Relaxed structures from a DFT study of an O vacancy holding one H in amorphous In-Zn oxide (In:Zn = 2:1)

They can include metastable forms and reference structures, such as a clean host or a free molecule. Learned potentials proposed many of the starting structures, and made any amorphous part.

A periodic cell (HIn48O95Zn24, charge +1), relaxed in r2SCAN:
168
Lattice="13.0123 0 0 0 13.0123 0 0 0 13.0123" pbc="T T T"
O 8.843 8.524 0.016
O 10.964 6.894 0.511
O 3.764 1.441 0.588
In 3.145 12.386 0.613
In 4.243 9.356 0.807
In 9.206 2.715 0.907
O 2.706 7.966 0.897
O 7.718 11.115 0.924
Zn 5.784 4.878 0.977
Zn 7.253 0.124 1.136
O 0.976 5.598 1.08
O 7.215 6.231 1.136
Zn 9.595 11.242 1.323
O 0.932 2.296 1.429
Zn 1.208 9.317 1.398
O 0.219 12.122 1.446
In 12.193 1.004 1.584
In 7.494 8.891 1.608
O 11.189 2.872 1.663
O 4.018 5.561 1.68
O 2.76 10.581 1.734
In 0.004 4.054 2.149
O 10.8 9.766 2.145
O 5.514 12.599 2.164
O 8.105 1.371 2.334
O 10.457 12.719 2.263
O 5.624 3.204 2.357
O 8.696 4.009 2.541
In 11.244 7.297 2.52
O 5.471 9.121 2.522
In 4.572 1.363 2.592
In 2.258 6.742 2.618
O 0.38 7.925 2.581
O 2.762 0.189 2.723
O 8.967 7.761 2.848
In 12.05 11.404 2.969
In 8.015 5.914 3.102
Zn 5.949 11.044 3.138
O 11.567 5.309 3.218
Zn 7.282 2.802 3.347
Zn 10.478 3.706 3.422
Zn 9.356 0.598 3.649
In 4.423 4.465 3.567
O 7.729 10.232 3.552
O 12.636 0.56 3.772
In 2.692 11.423 3.775
In 1.559 1.488 3.908
O 0.487 3.278 4.025
O 6.172 5.588 4.02
In 9.723 9.448 4.047
O 0.815 10.535 3.952
O 2.6 5.327 4.099
O 3.679 2.446 4.22
Zn 4.575 8.717 4.239
O 2.704 8.001 4.347
O 11.248 8.025 4.501
O 10.157 2.224 4.627
In 0.49 8.376 4.631
O 4.454 10.689 4.604
O 11.192 10.96 4.814
O 8.922 5.615 5.028
O 8.541 12.587 5.131
O 7.04 2.627 5.229
Zn 0.926 4.655 5.199
Zn 11.854 1.51 5.387
Zn 7.473 10.835 5.378
O 1.847 12.919 5.43
In 10.949 6.272 5.656
O 0.109 6.486 5.669
O 5.471 0.191 5.835
O 5.143 7.58 5.797
In 0.12 11.528 5.766
In 3.302 6.434 5.879
In 4.906 2.312 5.981
In 8.996 3.634 5.983
O 9.042 9.787 6.001
In 6.558 5.843 6.051
O 4.681 4.609 6.226
O 10.958 4.355 6.422
O 0.485 9.42 6.386
Zn 4.814 11.53 6.431
In 7.436 0.792 6.507
In 10.007 11.736 6.487
O 0.188 2.244 6.689
O 11.745 12.898 6.736
O 1.959 5.011 6.758
O 6.551 10.511 7.049
In 1.561 0.741 7.434
O 8.85 2.143 7.392
O 7.669 4.685 7.368
O 3.25 2.048 7.515
Zn 0.882 6.526 7.541
O 7.428 7.437 7.509
O 10.747 7.455 7.522
In 5.558 8.697 7.548
O 2.67 7.57 7.606
Zn 12.041 8.957 7.565
Zn 3.217 4 7.727
In 9.113 8.73 7.738
O 4.021 10.276 7.732
O 1.012 11.55 7.721
O 5.979 1.95 7.782
In 12.116 3.532 7.875
In 2.008 9.622 7.882
O 8.565 12.528 7.902
O 10.92 10.446 8.015
Zn 7.26 3.125 8.541
O 12.997 5.216 8.751
O 0.247 8.065 8.827
In 12.166 11.946 8.817
In 4.542 1.104 9.034
Zn 9.529 1.318 8.954
In 7.389 11.223 9
In 7.836 5.978 9.071
O 0.427 0.67 9.243
O 5.197 7.485 9.155
H 8.496 9.541 9.197
O 3.109 12.592 9.22
O 3.096 4.963 9.416
O 11.016 2.873 9.546
O 9.82 5.586 9.566
In 11.564 6.69 9.562
O 5.812 12.53 9.601
In 3.212 7.142 9.684
O 10.747 0.127 9.899
O 6.547 4.48 9.876
In 4.172 10.922 9.947
O 2.613 9.324 9.985
O 8.031 2.087 10.105
O 6.041 9.94 10.255
Zn 1.644 12.624 10.389
In 1.164 4.742 10.533
O 0.233 11.101 10.521
In 12.225 1.604 10.669
O 4.315 2.258 10.702
Zn 7.137 0.598 10.846
Zn 10.457 4.266 10.833
In 4.641 4.358 10.831
In 0.609 8.894 10.831
O 7.769 6.902 10.943
O 11.575 8.256 10.937
O 8.118 11.803 10.936
O 0.789 2.794 11.121
In 6.024 7.917 11.075
O 1.604 6.833 11.182
Zn 7.585 3.572 11.342
O 12.153 5.238 11.263
O 4.478 6.5 11.533
In 9.838 12.721 11.743
O 2.794 4.215 12.083
In 6.495 11.047 12.163
O 1.692 0.043 12.254
O 9.153 4.298 12.34
O 4.217 11.012 12.305
Zn 5.226 1.851 12.396
O 6.171 0.174 12.477
O 11.77 0.623 12.456
O 5.982 3.671 12.489
In 12.818 11.666 12.513
O 10.71 11.066 12.636
O 8.738 1.144 12.705
In 2.067 2.277 12.661
In 8.774 6.437 12.725
Zn 12.583 6.118 12.85
In 10.862 8.973 12.755
In 2.895 6.113 12.886
O 6.072 8.996 12.889
O 0.108 9.503 12.857

A periodic cell (HIn48O95Zn24, charge +1), relaxed in HSE06:
168
Lattice="13.0123 0 0 0 13.0123 0 0 0 13.0123" pbc="T T T"
O 8.844 8.505 0.037
O 10.986 6.927 0.529
O 3.744 1.425 0.57
In 3.132 12.378 0.591
In 4.252 9.36 0.812
In 9.21 2.712 0.905
O 2.733 7.957 0.909
O 7.719 11.111 0.92
Zn 5.783 4.861 0.975
Zn 7.25 0.129 1.135
O 0.99 5.597 1.087
O 7.211 6.213 1.154
Zn 9.602 11.249 1.326
O 0.9 2.296 1.381
Zn 1.217 9.296 1.381
O 0.186 12.117 1.446
In 12.179 1.001 1.569
In 7.499 8.911 1.618
O 11.182 2.864 1.654
O 4.012 5.55 1.684
O 2.762 10.589 1.72
In 0.006 4.039 2.128
O 10.792 9.786 2.164
O 5.525 12.627 2.184
O 8.111 1.383 2.323
O 10.458 12.728 2.27
O 5.613 3.197 2.356
O 8.684 4.018 2.516
In 11.261 7.28 2.53
O 5.472 9.131 2.523
In 4.553 1.368 2.572
In 2.261 6.733 2.619
O 0.395 7.925 2.595
O 2.753 0.194 2.723
O 8.946 7.763 2.857
In 12.04 11.424 2.986
In 8.013 5.915 3.115
Zn 5.946 11.052 3.134
O 11.602 5.296 3.174
Zn 7.282 2.807 3.343
Zn 10.457 3.735 3.404
Zn 9.353 0.618 3.649
In 4.43 4.458 3.563
O 7.732 10.241 3.555
In 2.677 11.425 3.749
O 12.628 0.585 3.752
In 1.55 1.474 3.907
O 0.556 3.287 3.989
In 9.728 9.442 4.04
O 0.815 10.55 3.966
O 2.64 5.345 4.106
O 6.19 5.553 4.055
O 3.707 2.436 4.221
Zn 4.557 8.726 4.242
O 2.696 7.994 4.348
O 11.246 8.011 4.49
O 10.155 2.254 4.63
In 0.49 8.378 4.635
O 4.425 10.698 4.591
O 11.205 10.953 4.824
O 9.001 5.569 4.98
O 8.564 12.597 5.144
O 7.039 2.614 5.23
Zn 0.941 4.662 5.187
Zn 11.843 1.509 5.383
Zn 7.505 10.847 5.388
O 1.814 12.942 5.433
In 10.95 6.277 5.677
O 0.102 6.489 5.665
O 5.125 7.566 5.811
In 0.125 11.513 5.78
O 5.498 0.173 5.859
In 3.284 6.442 5.887
In 4.913 2.279 5.975
In 9.003 3.635 5.99
O 9.064 9.781 5.992
In 6.495 5.806 6.087
O 4.667 4.599 6.254
O 0.494 9.411 6.392
Zn 4.826 11.506 6.424
In 7.448 0.794 6.514
O 10.945 4.377 6.466
In 10.02 11.735 6.491
O 0.151 2.272 6.703
O 11.759 12.893 6.723
O 1.96 5.016 6.755
O 6.559 10.475 7.049
In 1.516 0.776 7.409
O 8.841 2.148 7.395
O 7.677 4.697 7.359
O 3.236 2.024 7.513
Zn 0.873 6.521 7.543
O 7.408 7.417 7.529
O 10.727 7.469 7.518
In 5.551 8.685 7.548
O 2.652 7.569 7.617
Zn 12.031 8.963 7.571
Zn 3.217 3.994 7.724
In 9.081 8.714 7.711
O 4.024 10.26 7.733
O 1.023 11.552 7.72
O 5.961 1.95 7.777
In 12.1 3.554 7.897
In 2.015 9.627 7.883
O 8.56 12.509 7.883
O 10.939 10.471 8.01
Zn 7.237 3.128 8.536
O 12.998 5.216 8.767
O 0.22 8.057 8.839
In 12.17 11.954 8.814
In 4.535 1.082 9.022
Zn 9.533 1.362 8.974
In 7.396 11.22 8.994
In 7.856 5.973 9.081
O 0.431 0.663 9.232
O 5.162 7.536 9.18
H 8.507 9.532 9.179
O 3.142 12.559 9.281
O 3.093 4.965 9.421
O 11.032 2.88 9.571
O 9.832 5.61 9.583
In 11.575 6.698 9.576
O 5.832 12.528 9.574
In 3.198 7.141 9.691
O 10.752 0.138 9.89
O 6.547 4.498 9.866
In 4.191 10.898 9.95
O 2.594 9.328 9.978
O 8.018 2.096 10.106
O 6.052 9.951 10.276
Zn 1.634 12.596 10.38
In 1.17 4.744 10.542
O 0.209 11.102 10.523
In 12.239 1.594 10.663
O 4.346 2.266 10.663
Zn 7.139 0.581 10.82
In 4.639 4.359 10.823
In 0.6 8.904 10.824
Zn 10.475 4.291 10.855
O 7.752 6.902 10.948
O 8.128 11.796 10.929
O 11.583 8.248 10.957
O 0.8 2.789 11.097
In 6.016 7.919 11.083
O 1.614 6.833 11.187
Zn 7.575 3.577 11.34
O 12.174 5.248 11.277
O 4.476 6.493 11.533
In 9.846 12.717 11.727
O 2.791 4.209 12.081
In 6.505 11.052 12.166
O 1.683 0.03 12.251
O 9.142 4.314 12.343
O 4.231 11.01 12.322
O 11.779 0.61 12.436
Zn 5.205 1.841 12.374
O 6.185 0.18 12.466
O 5.965 3.669 12.473
In 12.806 11.659 12.517
In 2.05 2.273 12.65
O 10.702 11.059 12.629
O 8.78 1.144 12.7
In 8.737 6.437 12.736
In 10.849 8.972 12.752
O 0.116 9.508 12.846
In 2.905 6.103 12.889
Zn 12.598 6.152 12.855
O 6.072 8.996 12.893

A periodic cell (HIn48O95Zn24, net moment 1 μB), relaxed in r2SCAN:
168
Lattice="13.0123 0 0 0 13.0123 0 0 0 13.0123" pbc="T T T"
O 8.841 8.503 0.114
O 3.762 1.364 0.528
In 3.002 12.327 0.574
O 10.73 6.481 0.692
O 2.75 7.921 0.948
In 4.248 9.346 0.881
O 7.838 11.14 0.896
In 9.175 2.83 0.965
Zn 5.754 4.812 0.979
O 0.864 5.714 1
O 7.169 6.169 1.133
Zn 7.277 0.125 1.183
Zn 9.727 11.123 1.32
O 0.928 2.332 1.442
Zn 1.248 9.326 1.438
In 12.158 1.055 1.524
O 0.199 12.149 1.47
O 11.173 2.954 1.657
O 3.966 5.477 1.669
In 7.48 9.013 1.706
O 2.79 10.585 1.837
In 12.939 4.169 2.054
O 10.43 12.732 2.21
O 8.116 1.421 2.342
O 10.838 9.811 2.28
O 5.624 12.65 2.253
O 5.628 3.199 2.358
In 11.17 7.463 2.43
In 4.565 1.366 2.53
O 8.659 4.066 2.6
In 2.192 6.732 2.633
O 0.354 7.99 2.581
O 5.456 9.163 2.61
O 2.764 0.202 2.663
O 8.873 7.846 2.897
In 7.954 5.971 3.116
In 12.077 11.517 3.059
O 11.5 5.434 3.346
Zn 5.865 11.091 3.266
Zn 7.267 2.814 3.379
Zn 10.469 3.799 3.437
Zn 9.356 0.627 3.625
O 12.563 0.69 3.646
In 4.392 4.453 3.558
O 7.714 10.349 3.562
In 1.503 1.584 3.681
In 2.644 11.512 3.83
O 0.485 3.397 3.896
O 6.106 5.614 4.024
O 2.594 5.343 4.115
In 9.726 9.523 4.09
O 0.798 10.585 4.067
O 3.679 2.445 4.186
Zn 4.508 8.746 4.293
O 2.658 8.009 4.374
O 11.236 8.068 4.497
O 10.095 2.299 4.593
In 0.456 8.417 4.651
O 4.383 10.717 4.681
O 11.218 11 4.883
O 8.808 5.661 5.066
O 8.574 12.664 5.163
O 1.746 0.056 5.287
Zn 11.809 1.583 5.274
O 7.003 2.632 5.256
Zn 0.903 4.578 5.267
Zn 7.491 10.941 5.397
In 10.969 6.237 5.521
O 0.12 6.513 5.705
O 5.112 7.588 5.835
O 5.501 0.15 5.857
In 3.282 6.431 5.879
In 0.127 11.53 5.941
In 4.888 2.282 5.966
In 8.941 3.654 5.999
O 9.023 9.872 5.989
In 6.549 5.825 6.053
O 4.681 4.597 6.252
O 0.123 2.545 6.473
O 10.859 4.408 6.465
O 0.506 9.417 6.47
Zn 4.835 11.512 6.505
In 10.09 11.875 6.491
O 11.819 0.053 6.587
In 7.43 0.807 6.561
O 1.986 5 6.77
O 6.586 10.493 7.059
In 1.382 0.992 7.164
O 8.858 2.132 7.393
O 7.622 4.664 7.417
O 3.233 2.028 7.461
O 7.417 7.403 7.519
O 10.727 7.392 7.494
Zn 12.064 8.813 7.527
Zn 0.881 6.476 7.565
O 2.637 7.549 7.646
In 5.592 8.675 7.582
In 9.101 8.674 7.605
Zn 3.27 3.995 7.732
O 1.373 11.631 7.653
O 5.929 1.918 7.804
O 4.115 10.256 7.823
In 12.003 3.522 7.89
In 2.111 9.633 7.863
O 10.88 10.33 7.865
O 8.631 12.499 7.949
Zn 7.171 3.122 8.582
O 0.012 5.136 8.749
In 4.433 1.004 9.007
Zn 9.528 1.318 8.973
O 0.124 7.993 8.952
In 7.393 11.178 8.998
O 0.597 0.971 9.053
In 7.873 5.965 9.112
H 8.496 9.497 9.114
O 5.242 7.486 9.22
O 3.128 4.922 9.431
O 5.859 12.507 9.545
O 11 2.773 9.568
O 9.849 5.515 9.574
In 11.599 6.587 9.582
Zn 1.298 12.261 9.586
In 3.262 7.084 9.694
In 11.092 11.093 9.711
O 3.157 12.523 9.664
O 10.689 0.081 9.995
O 6.593 4.505 9.956
O 2.628 9.276 9.971
O 8.001 2.036 10.078
In 4.186 10.849 10.117
O 6.09 9.917 10.348
O 0.034 11.002 10.403
In 12.331 1.46 10.558
O 4.424 2.238 10.631
In 1.165 4.676 10.564
Zn 7.09 0.531 10.758
Zn 10.483 4.185 10.871
In 4.659 4.318 10.865
In 0.725 8.798 10.904
O 7.915 7.018 10.956
O 8.229 11.748 10.954
O 12.153 5.188 11.243
O 1.663 6.774 11.159
In 6.065 7.866 11.165
O 0.642 2.818 11.273
O 11.754 7.92 11.344
Zn 7.586 3.453 11.384
O 4.51 6.459 11.585
In 10.203 9.196 11.847
In 9.79 12.897 11.94
O 2.795 4.15 12.08
O 1.624 0.027 12.207
In 6.539 11.026 12.21
Zn 5.218 1.759 12.345
O 9.129 4.261 12.318
O 11.765 0.647 12.438
O 4.248 10.961 12.401
O 6.237 0.12 12.466
O 5.975 3.588 12.508
O 10.768 11.098 12.541
In 12.958 11.705 12.491
In 2.029 2.181 12.636
O 8.645 1.328 12.713
Zn 12.368 6.332 12.737
O 0.647 9.741 12.732
In 8.782 6.367 12.818
In 2.863 6.061 12.905
O 6.104 8.983 12.975

A periodic cell (HIn48O95Zn24, net moment 1 μB), relaxed in HSE06:
168
Lattice="13.0123 0 0 0 13.0123 0 0 0 13.0123" pbc="T T T"
O 8.863 8.492 0
O 3.733 1.437 0.527
O 11.066 7.018 0.516
In 3.11 12.376 0.537
In 9.183 2.792 0.946
O 2.737 7.934 0.924
In 4.254 9.346 0.862
O 7.631 11.096 0.899
Zn 5.811 4.878 0.977
Zn 7.209 0.221 1.094
O 1.013 5.59 1.111
O 7.232 6.293 1.149
O 0.915 2.241 1.441
Zn 1.223 9.304 1.391
O 0.111 12.067 1.449
In 12.127 0.998 1.526
In 7.459 8.758 1.531
O 11.165 2.888 1.647
O 4.033 5.554 1.682
O 2.753 10.579 1.737
Zn 9.208 11.255 1.923
In 13.01 4.028 2.097
O 10.741 9.852 2.108
O 5.59 12.683 2.205
O 5.636 3.234 2.33
O 10.37 12.723 2.306
O 8.096 1.425 2.356
In 4.561 1.397 2.52
O 8.654 4.075 2.527
In 11.309 7.267 2.538
O 2.787 0.175 2.646
In 2.261 6.743 2.646
O 0.403 7.95 2.624
O 5.541 9.143 2.561
O 8.922 7.808 2.882
In 12.014 11.471 3.042
O 11.614 5.303 3.15
In 8.005 5.955 3.148
Zn 5.993 11.071 3.097
Zn 7.26 2.841 3.373
Zn 10.431 3.805 3.409
O 7.916 10.471 3.483
O 12.565 0.638 3.63
In 4.428 4.461 3.56
Zn 9.337 0.708 3.696
In 1.511 1.493 3.687
In 2.673 11.458 3.757
O 0.587 3.32 3.933
O 0.815 10.575 4.04
O 2.65 5.358 4.124
O 6.186 5.565 4.067
In 9.768 9.406 4.095
O 3.749 2.448 4.184
Zn 4.556 8.754 4.276
O 2.689 8.021 4.377
O 11.269 7.99 4.496
O 10.129 2.336 4.62
O 4.442 10.722 4.578
In 0.501 8.403 4.681
O 11.213 10.9 4.861
O 9.032 5.57 4.972
O 8.648 12.678 5.223
O 1.77 0.043 5.29
Zn 11.832 1.557 5.273
O 7.044 2.633 5.259
Zn 0.92 4.561 5.273
Zn 7.589 10.969 5.376
In 10.959 6.262 5.713
O 0.098 6.487 5.704
O 5.113 7.574 5.826
O 5.55 0.157 5.852
In 3.265 6.441 5.896
In 0.174 11.537 5.883
In 4.918 2.257 5.963
In 8.985 3.637 6.026
O 9.064 9.821 5.995
In 6.459 5.798 6.107
O 4.659 4.606 6.276
Zn 4.87 11.495 6.423
O 0.101 2.508 6.517
O 0.473 9.431 6.47
O 11.83 12.998 6.529
In 7.456 0.808 6.576
O 10.875 4.404 6.568
In 10.132 11.805 6.564
O 1.971 5.01 6.781
O 6.609 10.476 7.014
In 1.396 0.989 7.172
O 3.241 2.026 7.448
O 7.651 4.687 7.367
O 8.853 2.141 7.451
O 7.407 7.41 7.533
O 10.695 7.456 7.529
Zn 0.844 6.448 7.591
O 2.61 7.567 7.622
In 5.582 8.69 7.556
Zn 12.048 8.897 7.594
O 1.375 11.634 7.627
Zn 3.249 3.991 7.735
In 9.057 8.724 7.682
O 5.932 1.928 7.797
In 2.11 9.641 7.842
O 4.106 10.263 7.77
O 8.617 12.496 7.939
In 12.026 3.493 7.953
O 10.8 10.316 8.07
Zn 7.225 3.092 8.566
O 12.96 5.141 8.809
O 0.159 7.944 8.915
In 4.433 1.026 9.001
Zn 9.53 1.225 9.014
In 7.371 11.204 8.983
O 0.62 1.021 9.076
In 7.861 5.949 9.079
O 5.146 7.513 9.166
H 8.447 9.517 9.187
O 3.059 4.954 9.431
Zn 1.287 12.275 9.541
O 5.841 12.528 9.498
O 10.997 2.762 9.619
O 9.823 5.584 9.629
In 11.509 6.743 9.618
In 3.179 7.108 9.686
O 3.153 12.548 9.652
O 6.564 4.483 9.878
O 2.584 9.282 9.969
In 11.104 10.783 10.023
O 10.712 12.955 10.005
O 8.028 2.054 10.126
In 4.163 10.868 10.059
O 6.04 9.939 10.293
O 0.158 10.981 10.455
In 12.292 1.401 10.56
O 4.402 2.285 10.599
In 1.11 4.697 10.568
Zn 7.064 0.549 10.74
In 4.635 4.351 10.811
O 11.372 8.633 10.782
Zn 10.524 4.233 10.86
O 7.741 6.918 10.921
In 0.639 8.824 10.856
O 8.147 11.787 10.941
In 5.984 7.893 11.069
O 1.578 6.816 11.238
O 0.505 2.868 11.335
O 12.103 5.413 11.278
Zn 7.58 3.533 11.351
O 4.448 6.463 11.521
In 9.773 12.823 11.93
O 2.744 4.158 12.054
O 10.825 11.033 12.135
In 6.501 11.038 12.16
O 1.631 0.019 12.255
Zn 5.18 1.85 12.331
O 9.151 4.325 12.343
O 6.15 0.172 12.418
O 4.251 10.965 12.376
O 11.748 0.609 12.458
O 5.966 3.682 12.474
In 12.96 11.717 12.472
In 1.969 2.187 12.614
In 8.763 6.435 12.674
O 8.655 1.237 12.772
O 0.126 9.484 12.836
In 2.91 6.048 12.909
Zn 12.671 6.187 12.883
O 6.039 8.935 12.887
In 10.854 9.081 12.905

A periodic cell (HIn48O95Zn24, charge -1), relaxed in r2SCAN:
168
Lattice="13.0123 0 0 0 13.0123 0 0 0 13.0123" pbc="T T T"
O 8.905 8.451 0.143
O 3.765 1.378 0.562
In 3.066 12.329 0.612
O 10.723 6.348 0.716
In 9.185 2.722 0.94
In 4.247 9.347 0.854
O 7.796 11.094 0.883
Zn 5.75 4.801 0.971
O 0.892 5.684 1.018
O 2.755 7.922 0.962
Zn 7.318 0.091 1.12
O 7.162 6.149 1.158
Zn 9.691 11.074 1.295
O 0.898 2.341 1.436
Zn 1.252 9.318 1.479
O 0.197 12.153 1.469
In 12.156 1.022 1.582
O 11.165 2.892 1.678
O 3.975 5.476 1.674
In 7.49 8.944 1.671
O 2.816 10.588 1.837
In 12.924 4.152 2.088
O 5.586 12.615 2.189
O 10.434 12.688 2.223
O 8.097 1.376 2.348
O 10.803 9.765 2.295
O 5.62 3.182 2.365
In 11.135 7.394 2.428
In 4.575 1.344 2.572
O 8.674 4.012 2.578
In 2.175 6.716 2.625
O 0.332 7.965 2.572
O 5.454 9.126 2.588
O 2.743 0.214 2.704
O 8.872 7.787 2.913
In 12.038 11.432 3.003
In 7.962 5.912 3.124
Zn 5.889 11.054 3.198
O 11.551 5.378 3.322
Zn 7.273 2.793 3.37
Zn 10.471 3.774 3.448
O 7.729 10.294 3.525
Zn 9.358 0.586 3.63
In 4.391 4.454 3.554
O 12.591 0.612 3.752
In 1.516 1.554 3.821
In 2.648 11.484 3.817
O 0.455 3.341 3.963
O 0.793 10.542 3.988
O 2.577 5.329 4.111
O 6.127 5.561 4.06
In 9.707 9.468 4.116
O 3.661 2.45 4.2
Zn 4.495 8.732 4.273
O 2.632 7.992 4.365
O 11.224 8.029 4.485
O 10.136 2.251 4.618
In 0.425 8.381 4.646
O 4.392 10.709 4.626
O 11.201 11.013 4.869
O 8.86 5.617 5.051
O 8.539 12.622 5.139
O 7.015 2.631 5.249
Zn 0.858 4.67 5.202
Zn 7.477 10.861 5.35
Zn 11.825 1.54 5.378
O 1.786 12.98 5.382
In 10.887 6.314 5.664
O 0.069 6.505 5.716
O 5.427 0.217 5.84
O 5.074 7.573 5.813
In 0.095 11.526 5.799
In 3.257 6.425 5.891
In 4.885 2.324 5.979
In 8.975 3.635 5.989
O 9.032 9.822 6.034
In 6.541 5.827 6.091
O 4.658 4.589 6.277
O 10.916 4.398 6.449
O 0.448 9.404 6.439
Zn 4.797 11.535 6.439
In 7.407 0.789 6.529
In 9.993 11.773 6.513
O 0.151 2.33 6.661
O 11.748 12.959 6.749
O 1.93 4.988 6.755
O 6.472 10.528 6.926
In 1.495 0.812 7.368
O 8.846 2.141 7.393
O 7.684 4.67 7.411
O 3.233 2.017 7.522
O 7.385 7.383 7.498
In 5.593 8.691 7.538
Zn 0.842 6.518 7.558
O 2.577 7.548 7.638
O 10.646 7.497 7.55
Zn 11.961 8.939 7.58
Zn 3.2 3.983 7.73
O 4.019 10.249 7.742
O 1.064 11.599 7.693
O 5.964 1.958 7.79
In 12.069 3.571 7.895
In 9 8.843 7.892
In 2.006 9.642 7.887
O 8.554 12.559 7.924
O 10.954 10.517 8.004
Zn 7.258 3.117 8.562
O 13.011 5.22 8.777
In 12.181 11.987 8.805
Zn 9.505 1.267 8.94
In 4.557 1.022 9.004
O 0.103 8.102 8.961
In 7.502 11.042 8.964
In 7.88 5.989 9.104
O 0.441 0.699 9.218
O 5.2 7.501 9.178
O 3.159 12.526 9.33
O 3.112 4.92 9.425
O 5.884 12.425 9.494
O 11 2.869 9.555
O 9.861 5.62 9.654
In 11.615 6.685 9.657
In 3.237 7.101 9.674
O 10.75 0.136 9.921
O 6.582 4.481 9.911
H 9.792 9.093 10.042
O 2.639 9.3 9.953
In 4.218 10.855 9.96
O 8.005 2.008 10.101
O 6.054 9.88 10.349
Zn 1.62 12.602 10.373
O 0.177 11.107 10.47
In 1.173 4.713 10.576
Zn 7.124 0.459 10.728
In 12.224 1.604 10.668
O 4.367 2.211 10.655
In 4.654 4.311 10.84
Zn 10.471 4.243 10.89
In 0.731 8.893 10.915
O 8.184 11.697 10.94
O 7.819 6.901 11.014
O 0.83 2.739 11.099
In 6.031 7.856 11.136
O 1.679 6.8 11.15
Zn 7.568 3.469 11.349
O 12.186 5.135 11.296
O 11.891 7.899 11.491
O 4.504 6.437 11.566
In 10.177 9.149 11.733
In 9.843 12.731 11.777
O 2.805 4.175 12.099
O 1.665 0.049 12.245
In 6.501 11.007 12.185
O 9.112 4.191 12.327
O 6.219 0.12 12.429
Zn 5.224 1.757 12.356
O 4.224 10.98 12.36
O 11.769 0.612 12.46
O 5.964 3.586 12.491
In 12.847 11.645 12.519
O 10.741 10.989 12.565
In 2.056 2.254 12.69
O 8.744 1.118 12.759
In 8.781 6.332 12.836
Zn 12.393 6.355 12.764
O 0.761 9.795 12.765
In 2.873 6.089 12.899
O 6.093 8.958 12.96
